Relaxed structures: P6/mmm YCu5(10-10) on P2/c InNbO4(010)

4 cells of YCu5(10-10) on 3 of InNbO4(010), with [1-210] along [100]; the film is strained by −2.4% and −4.3% in the plane and +3.8% along its normal. The learned potential PET-MAD placed the film on the substrate, for up to three pairs of terminations. DFT then relaxed up to 6 Å on each side of the interface, with the rest of the substrate held and the rest of the film rigid, and the same atoms of each slab alone.

The interface (60 Cu, 24 In, 24 Nb, 96 O and 12 Y atoms), relaxed in r2SCAN+rVV10:
216
Lattice="4.8492 0 0 0.2759 15.4364 0 0 0 50.4" pbc="T T F"
O 3.589 0.301 7.498
O 1.299 2.284 7.5
O 3.681 5.447 7.498
O 1.391 7.429 7.5
O 3.773 10.592 7.498
O 1.483 12.575 7.5
In 4.914 3.867 8.084
In 5.006 9.013 8.084
In 5.098 14.158 8.084
Nb 2.443 1.291 8.592
Nb 2.535 6.437 8.592
Nb 2.627 11.582 8.592
O 3.533 2.829 9.156
O 1.451 4.896 9.156
O 3.625 7.975 9.156
O 1.543 10.042 9.156
O 3.717 13.12 9.156
O 1.635 15.187 9.156
O 3.486 0.286 10.296
O 1.409 2.29 10.296
O 3.578 5.431 10.296
O 1.501 7.436 10.296
O 3.67 10.577 10.296
O 1.593 12.581 10.296
Nb 2.494 3.861 10.785
Nb 2.586 9.007 10.785
Nb 2.678 14.152 10.785
In 0.023 1.287 11.535
In 0.115 6.433 11.535
In 0.207 11.578 11.535
O 3.738 3.071 11.941
O 1.246 4.646 11.94
O 3.83 8.217 11.941
O 1.338 9.791 11.94
O 3.922 13.362 11.941
O 1.43 14.936 11.94
O 3.691 0.507 13.279
O 1.204 2.065 13.279
O 3.783 5.653 13.279
O 1.296 7.211 13.279
O 3.875 10.798 13.279
O 1.388 12.356 13.279
In 0.069 3.859 13.651
In 0.161 9.005 13.651
In 0.253 14.15 13.651
Nb 2.448 1.286 14.458
Nb 2.539 6.432 14.458
Nb 2.631 11.577 14.458
O 3.522 2.887 14.903
O 1.465 4.831 14.903
O 3.614 8.032 14.903
O 1.557 9.977 14.903
O 3.706 13.178 14.903
O 1.649 15.122 14.903
O 3.476 0.314 16.078
O 1.419 2.259 16.078
O 3.568 5.46 16.078
O 1.511 7.404 16.078
O 3.66 10.605 16.078
O 1.603 12.55 16.078
Nb 2.494 3.859 16.523
Nb 2.586 9.005 16.523
Nb 2.678 14.15 16.523
In 0.023 1.286 17.33
In 0.115 6.432 17.33
In 0.207 11.577 17.33
O 3.737 3.08 17.702
O 1.25 4.638 17.702
O 3.829 8.226 17.702
O 1.342 9.784 17.702
O 3.921 13.371 17.702
O 1.434 14.929 17.702
O 3.691 0.507 19.063
O 1.204 2.065 19.063
O 3.783 5.653 19.063
O 1.296 7.211 19.063
O 3.875 10.798 19.063
O 1.388 12.356 19.063
In 0.069 3.859 19.434
In 0.161 9.005 19.434
In 0.253 14.15 19.434
Nb 2.448 1.286 20.241
Nb 2.539 6.432 20.241
Nb 2.631 11.577 20.241
O 3.522 2.887 20.687
O 1.465 4.831 20.687
O 3.614 8.032 20.687
O 1.557 9.977 20.687
O 3.706 13.178 20.687
O 1.649 15.122 20.687
O 3.476 0.314 21.861
O 1.419 2.259 21.861
O 3.568 5.46 21.861
O 1.511 7.404 21.861
O 3.66 10.605 21.861
O 1.603 12.55 21.861
Nb 2.494 3.859 22.307
Nb 2.586 9.005 22.307
Nb 2.678 14.15 22.307
In 0.023 1.286 23.114
In 0.115 6.432 23.114
In 0.207 11.577 23.114
O 3.737 3.08 23.485
O 1.25 4.638 23.485
O 3.829 8.226 23.485
O 1.342 9.784 23.485
O 3.921 13.371 23.485
O 1.434 14.929 23.485
O 3.665 0.509 24.801
O 1.19 2.091 24.845
O 3.771 5.66 24.841
O 1.413 12.34 24.812
O 1.307 7.205 24.86
O 3.887 10.765 24.858
In 0.075 3.883 25.207
In 5.006 8.98 25.211
In 0.253 14.146 25.177
Nb 2.465 1.31 26.003
Nb 2.609 11.54 26.019
Nb 2.55 6.43 26.06
O 3.505 2.921 26.436
O 3.753 13.119 26.409
O 1.609 15.164 26.408
O 1.39 4.862 26.55
O 1.57 9.927 26.466
O 3.688 8.003 26.562
O 3.521 0.323 27.526
O 1.57 12.536 27.54
O 3.577 5.437 27.605
O 1.411 2.249 27.71
O 1.557 7.368 27.68
O 3.656 10.614 27.749
Nb 2.688 14.148 27.892
Nb 2.503 3.84 28.044
Nb 2.58 9.011 28.082
In 0.123 6.386 28.94
In 4.849 1.161 28.98
In 0.246 11.694 28.991
O 3.765 3.081 29.197
O 1.291 9.734 29.24
O 3.771 13.487 29.268
O 1.616 14.829 29.265
O 1.766 4.556 29.738
O 3.368 8.391 29.786
Y 2.616 2.75 31.131
Y 2.592 6.48 31.097
Cu 0.165 8.394 31.114
Y 2.527 10.204 31.13
Y 2.714 14.196 31.099
Cu 0.153 4.576 31.154
Cu 4.829 0.73 31.422
Cu 0.324 12.228 31.416
Cu 0.162 6.489 32.676
Cu 0.147 2.663 32.767
Cu 5.003 10.302 32.767
Cu 0.291 14.198 32.805
Cu 3.747 4.577 33.298
Cu 1.416 8.395 33.28
Cu 1.332 4.586 33.432
Cu 3.83 8.38 33.426
Cu 1.305 0.704 33.453
Cu 3.707 0.71 33.535
Cu 1.45 12.252 33.527
Cu 3.85 12.261 33.453
Cu 2.524 2.662 34.143
Cu 2.578 6.486 34.105
Cu 2.633 10.302 34.138
Cu 2.715 14.2 34.199
Cu 2.567 4.571 35.642
Cu 2.59 8.394 35.639
Cu 2.47 0.709 35.688
Y 0.088 2.621 35.68
Y 0.153 6.479 35.663
Y 0.218 10.339 35.679
Cu 2.683 12.252 35.685
Y 0.29 14.198 35.694
Cu 2.508 2.622 37.171
Cu 2.577 6.481 37.171
Cu 2.646 10.34 37.171
Cu 2.715 14.199 37.171
Cu 1.262 0.693 37.907
Cu 3.686 0.694 37.909
Cu 1.331 4.553 37.907
Cu 3.755 4.553 37.909
Cu 1.4 8.412 37.907
Cu 3.824 8.412 37.909
Cu 1.469 12.271 37.907
Cu 3.893 12.271 37.909
Cu 0.083 2.623 38.604
Cu 0.152 6.482 38.604
Cu 0.221 10.341 38.604
Cu 0.29 14.2 38.604
Cu 0.047 0.694 40.097
Cu 0.116 4.553 40.097
Cu 0.185 8.412 40.097
Cu 0.254 12.271 40.097
Y 2.509 2.625 40.162
Y 2.578 6.484 40.162
Y 2.646 10.343 40.162
Y 2.716 14.202 40.162
Cu 0.082 2.622 41.708
Cu 0.151 6.481 41.708
Cu 0.22 10.34 41.708
Cu 0.289 14.199 41.708
Cu 1.294 0.692 42.224
Cu 3.652 0.693 42.226
Cu 1.363 4.551 42.224
Cu 3.72 4.552 42.226
Cu 1.432 8.411 42.224
Cu 3.789 8.411 42.226
Cu 1.501 12.27 42.224
Cu 3.858 12.27 42.226
Cu 2.505 2.622 42.98
Cu 2.574 6.481 42.98
Cu 2.643 10.34 42.98
Cu 2.712 14.199 42.98

The strained slab of P6/mmm YCu5(10-10) alone (60 Cu and 12 Y atoms), relaxed in r2SCAN+rVV10:
72
Lattice="4.8492 0 0 0.2759 15.4364 0 0 0 25.6" pbc="T T F"
Cu 0.049 0.688 6.934
Y 2.511 2.617 6.897
Cu 0.117 4.547 6.934
Y 2.582 6.476 6.897
Cu 0.187 8.406 6.934
Y 2.649 10.334 6.897
Cu 0.257 12.265 6.934
Y 2.718 14.194 6.897
Cu 0.087 2.617 8.386
Cu 0.158 6.476 8.386
Cu 0.225 10.336 8.386
Cu 0.294 14.195 8.386
Cu 1.276 0.688 9.105
Cu 3.679 0.687 9.107
Cu 1.348 4.546 9.102
Cu 3.75 4.547 9.109
Cu 1.415 8.407 9.103
Cu 3.818 8.405 9.108
Cu 1.483 12.265 9.105
Cu 3.885 12.265 9.107
Cu 2.512 2.617 9.84
Cu 2.58 6.476 9.84
Cu 2.65 10.336 9.84
Cu 2.718 14.195 9.84
Cu 2.477 0.688 11.349
Y 0.088 2.617 11.329
Cu 2.546 4.547 11.349
Y 0.156 6.476 11.329
Cu 2.615 8.406 11.349
Y 0.226 10.335 11.329
Cu 2.684 12.265 11.349
Y 0.294 14.194 11.329
Cu 2.512 2.617 12.84
Cu 2.581 6.476 12.84
Cu 2.65 10.335 12.84
Cu 2.719 14.194 12.84
Cu 1.266 0.689 13.576
Cu 3.69 0.689 13.578
Cu 1.335 4.548 13.576
Cu 3.759 4.548 13.578
Cu 1.404 8.407 13.576
Cu 3.828 8.407 13.578
Cu 1.473 12.266 13.576
Cu 3.897 12.266 13.578
Cu 0.087 2.618 14.273
Cu 0.156 6.477 14.273
Cu 0.225 10.336 14.273
Cu 0.294 14.195 14.273
Cu 0.051 0.689 15.766
Y 2.513 2.62 15.831
Cu 0.12 4.548 15.766
Y 2.582 6.479 15.831
Cu 0.189 8.407 15.766
Y 2.65 10.338 15.831
Cu 0.258 12.266 15.766
Y 2.719 14.197 15.831
Cu 0.086 2.617 17.377
Cu 0.155 6.476 17.377
Cu 0.224 10.335 17.377
Cu 0.293 14.194 17.377
Cu 1.298 0.688 17.893
Cu 3.656 0.688 17.895
Cu 1.367 4.547 17.893
Cu 3.724 4.547 17.895
Cu 1.436 8.406 17.893
Cu 3.793 8.406 17.895
Cu 1.505 12.265 17.893
Cu 3.862 12.265 17.895
Cu 2.509 2.617 18.648
Cu 2.578 6.476 18.648
Cu 2.647 10.335 18.648
Cu 2.716 14.195 18.648

The interface (60 Cu, 24 In, 24 Nb, 96 O and 12 Y atoms), relaxed in r2SCAN+rVV10:
216
Lattice="4.8492 0 0 0.2759 15.4364 0 0 0 48" pbc="T T F"
O 3.589 0.301 6.517
O 1.299 2.284 6.519
O 3.681 5.447 6.517
O 1.391 7.429 6.519
O 3.773 10.592 6.517
O 1.483 12.575 6.519
In 4.914 3.867 7.103
In 5.006 9.013 7.103
In 5.098 14.158 7.103
Nb 2.443 1.291 7.61
Nb 2.535 6.437 7.61
Nb 2.627 11.582 7.61
O 3.533 2.829 8.175
O 1.451 4.896 8.175
O 3.625 7.975 8.175
O 1.543 10.042 8.175
O 3.717 13.12 8.175
O 1.635 15.187 8.175
O 3.486 0.286 9.315
O 1.409 2.29 9.315
O 3.578 5.431 9.315
O 1.501 7.436 9.315
O 3.67 10.577 9.315
O 1.593 12.581 9.315
Nb 2.494 3.861 9.804
Nb 2.586 9.007 9.804
Nb 2.678 14.152 9.804
In 0.023 1.287 10.553
In 0.115 6.433 10.553
In 0.207 11.578 10.553
O 3.738 3.071 10.959
O 1.246 4.646 10.959
O 3.83 8.217 10.959
O 1.338 9.791 10.959
O 3.922 13.362 10.959
O 1.43 14.936 10.959
O 3.691 0.507 12.298
O 1.204 2.065 12.298
O 3.783 5.653 12.298
O 1.296 7.211 12.298
O 3.875 10.798 12.298
O 1.388 12.356 12.298
In 0.069 3.859 12.67
In 0.161 9.005 12.67
In 0.253 14.15 12.67
Nb 2.448 1.286 13.477
Nb 2.539 6.432 13.477
Nb 2.631 11.577 13.477
O 3.522 2.887 13.922
O 1.465 4.831 13.922
O 3.614 8.032 13.922
O 1.557 9.977 13.922
O 3.706 13.178 13.922
O 1.649 15.122 13.922
O 3.476 0.314 15.097
O 1.419 2.259 15.097
O 3.568 5.46 15.097
O 1.511 7.404 15.097
O 3.66 10.605 15.097
O 1.603 12.55 15.097
Nb 2.494 3.859 15.542
Nb 2.586 9.005 15.542
Nb 2.678 14.15 15.542
In 0.023 1.286 16.349
In 0.115 6.432 16.349
In 0.207 11.577 16.349
O 3.737 3.08 16.721
O 1.25 4.638 16.721
O 3.829 8.226 16.721
O 1.342 9.784 16.721
O 3.921 13.371 16.721
O 1.434 14.929 16.721
O 3.691 0.507 18.082
O 1.204 2.065 18.082
O 3.783 5.653 18.082
O 1.296 7.211 18.082
O 3.875 10.798 18.082
O 1.388 12.356 18.082
In 0.069 3.859 18.453
In 0.161 9.005 18.453
In 0.253 14.15 18.453
Nb 2.448 1.286 19.26
Nb 2.539 6.432 19.26
Nb 2.631 11.577 19.26
O 3.522 2.887 19.706
O 1.465 4.831 19.706
O 3.614 8.032 19.706
O 1.557 9.977 19.706
O 3.706 13.178 19.706
O 1.649 15.122 19.706
O 3.476 0.314 20.88
O 1.419 2.259 20.88
O 3.568 5.46 20.88
O 1.511 7.404 20.88
O 3.66 10.605 20.88
O 1.603 12.55 20.88
Nb 2.494 3.859 21.326
Nb 2.586 9.005 21.326
Nb 2.678 14.15 21.326
In 0.023 1.286 22.133
In 0.115 6.432 22.133
In 0.207 11.577 22.133
O 3.737 3.08 22.504
O 1.25 4.638 22.504
O 3.829 8.226 22.504
O 1.342 9.784 22.504
O 3.921 13.371 22.504
O 1.434 14.929 22.504
O 3.691 0.509 23.857
O 1.204 2.063 23.857
O 3.78 5.664 23.877
O 1.303 7.22 23.882
O 3.868 10.789 23.882
O 1.392 12.345 23.878
In 0.069 3.854 24.207
In 0.162 9.005 24.225
In 0.254 14.156 24.207
Nb 2.448 1.287 25.052
Nb 2.552 6.441 25.071
Nb 2.62 11.569 25.071
O 3.495 2.916 25.426
O 1.677 15.094 25.427
O 1.45 4.845 25.454
O 3.617 8.049 25.492
O 1.556 9.96 25.493
O 3.722 13.165 25.453
O 3.519 0.351 26.663
O 1.378 2.222 26.664
O 3.56 5.517 26.715
O 1.457 7.412 26.708
O 3.717 10.597 26.707
O 1.614 12.491 26.718
Nb 2.45 3.861 27.011
Nb 2.724 14.148 27.011
Nb 2.588 9.004 27.06
In 0.024 1.285 28.074
In 0.128 6.405 28.078
In 5.046 11.602 28.082
O 3.669 3.073 28.198
O 1.508 14.937 28.201
O 1.291 4.577 28.301
O 3.886 13.436 28.3
O 3.674 8.151 28.371
O 1.504 9.856 28.375
Cu 2.56 7.04 29.713
Cu 2.629 10.96 29.712
Cu 2.53 3.169 29.797
Cu 2.662 14.828 29.792
Cu 1.331 5.115 30.465
Cu 1.399 9.005 30.485
Cu 3.785 8.995 30.491
Cu 3.858 12.883 30.47
Cu 1.265 1.298 30.639
Cu 3.651 1.262 30.639
Cu 3.701 5.151 30.641
Cu 1.488 12.848 30.642
Cu 0.178 7.055 31.03
Cu 5.01 10.945 31.033
Cu 0.073 3.213 31.206
Cu 0.269 14.785 31.209
Y 2.561 7.097 32.626
Cu 0.171 8.999 32.64
Y 2.627 10.902 32.628
Y 2.486 3.231 32.701
Cu 0.143 5.162 32.71
Cu 5.048 12.836 32.712
Y 2.704 14.77 32.701
Cu 0.033 1.281 32.77
Cu 0.065 3.218 34.207
Cu 0.138 7.08 34.177
Cu 0.203 10.917 34.178
Cu 0.276 14.78 34.208
Cu 1.244 1.281 34.927
Cu 3.669 1.28 34.926
Cu 1.313 5.14 34.927
Cu 3.738 5.14 34.926
Cu 1.382 8.999 34.927
Cu 3.807 8.999 34.926
Cu 1.451 12.858 34.927
Cu 3.876 12.858 34.926
Cu 2.491 3.209 35.662
Cu 2.56 7.068 35.662
Cu 2.629 10.927 35.662
Cu 2.698 14.786 35.662
Cu 2.457 1.281 37.135
Y 0.067 3.216 37.143
Cu 2.526 5.14 37.135
Y 0.136 7.075 37.143
Cu 2.595 8.999 37.135
Y 0.205 10.934 37.143
Cu 2.664 12.858 37.135
Y 0.274 14.794 37.143
Cu 2.489 3.208 38.632
Cu 2.558 7.068 38.632
Cu 2.626 10.927 38.632
Cu 2.695 14.786 38.632
Cu 1.244 1.28 39.355
Cu 3.659 1.279 39.365
Cu 1.313 5.139 39.355
Cu 3.728 5.138 39.365
Cu 1.382 8.998 39.355
Cu 3.797 8.998 39.365
Cu 1.451 12.857 39.355
Cu 3.866 12.857 39.365
Cu 0.067 3.208 40.075
Cu 0.136 7.067 40.075
Cu 0.205 10.926 40.075
Cu 0.274 14.785 40.075
Cu 0.027 1.28 41.531
Y 2.492 3.209 41.547
Cu 0.096 5.139 41.531
Y 2.561 7.068 41.547
Cu 0.165 8.998 41.531
Y 2.63 10.928 41.547
Cu 0.234 12.857 41.531
Y 2.699 14.787 41.547

The strained slab of P6/mmm YCu5(10-10) alone (60 Cu and 12 Y atoms), relaxed in r2SCAN+rVV10:
72
Lattice="4.8492 0 0 0.2759 15.4364 0 0 0 25.6" pbc="T T F"
Cu 2.503 3.212 6.968
Cu 2.572 7.071 6.968
Cu 2.641 10.93 6.968
Cu 2.709 14.789 6.968
Cu 1.282 1.282 7.681
Cu 3.655 1.283 7.681
Cu 1.351 5.141 7.681
Cu 3.723 5.143 7.682
Cu 1.42 9 7.682
Cu 3.793 9.002 7.682
Cu 1.489 12.859 7.682
Cu 3.862 12.861 7.681
Cu 0.078 3.212 8.201
Cu 0.147 7.071 8.202
Cu 0.216 10.93 8.203
Cu 0.286 14.79 8.201
Cu 0.044 1.283 9.812
Y 2.503 3.214 9.762
Cu 0.113 5.142 9.812
Y 2.572 7.073 9.763
Cu 0.182 9.001 9.813
Y 2.642 10.932 9.763
Cu 0.251 12.861 9.812
Y 2.711 14.791 9.762
Cu 0.079 3.212 11.303
Cu 0.148 7.071 11.303
Cu 0.217 10.93 11.303
Cu 0.286 14.79 11.303
Cu 1.257 1.283 12.028
Cu 3.682 1.283 12.026
Cu 1.326 5.142 12.028
Cu 3.751 5.142 12.026
Cu 1.395 9.001 12.028
Cu 3.82 9.001 12.026
Cu 1.464 12.861 12.028
Cu 3.889 12.86 12.026
Cu 2.504 3.211 12.762
Cu 2.573 7.07 12.762
Cu 2.642 10.93 12.762
Cu 2.711 14.789 12.762
Cu 2.47 1.283 14.235
Y 0.079 3.218 14.243
Cu 2.538 5.142 14.235
Y 0.148 7.078 14.243
Cu 2.607 9.001 14.235
Y 0.217 10.937 14.243
Cu 2.676 12.861 14.235
Y 0.286 14.796 14.243
Cu 2.501 3.211 15.733
Cu 2.57 7.07 15.733
Cu 2.639 10.929 15.733
Cu 2.708 14.788 15.733
Cu 1.257 1.282 16.456
Cu 3.672 1.282 16.466
Cu 1.326 5.141 16.456
Cu 3.741 5.141 16.466
Cu 1.395 9 16.456
Cu 3.81 9 16.466
Cu 1.464 12.859 16.456
Cu 3.879 12.859 16.466
Cu 0.08 3.21 17.175
Cu 0.149 7.069 17.175
Cu 0.218 10.928 17.175
Cu 0.287 14.787 17.175
Cu 0.04 1.282 18.631
Y 2.505 3.212 18.648
Cu 0.109 5.141 18.631
Y 2.574 7.071 18.648
Cu 0.178 9.001 18.631
Y 2.643 10.93 18.648
Cu 0.246 12.86 18.631
Y 2.712 14.789 18.648
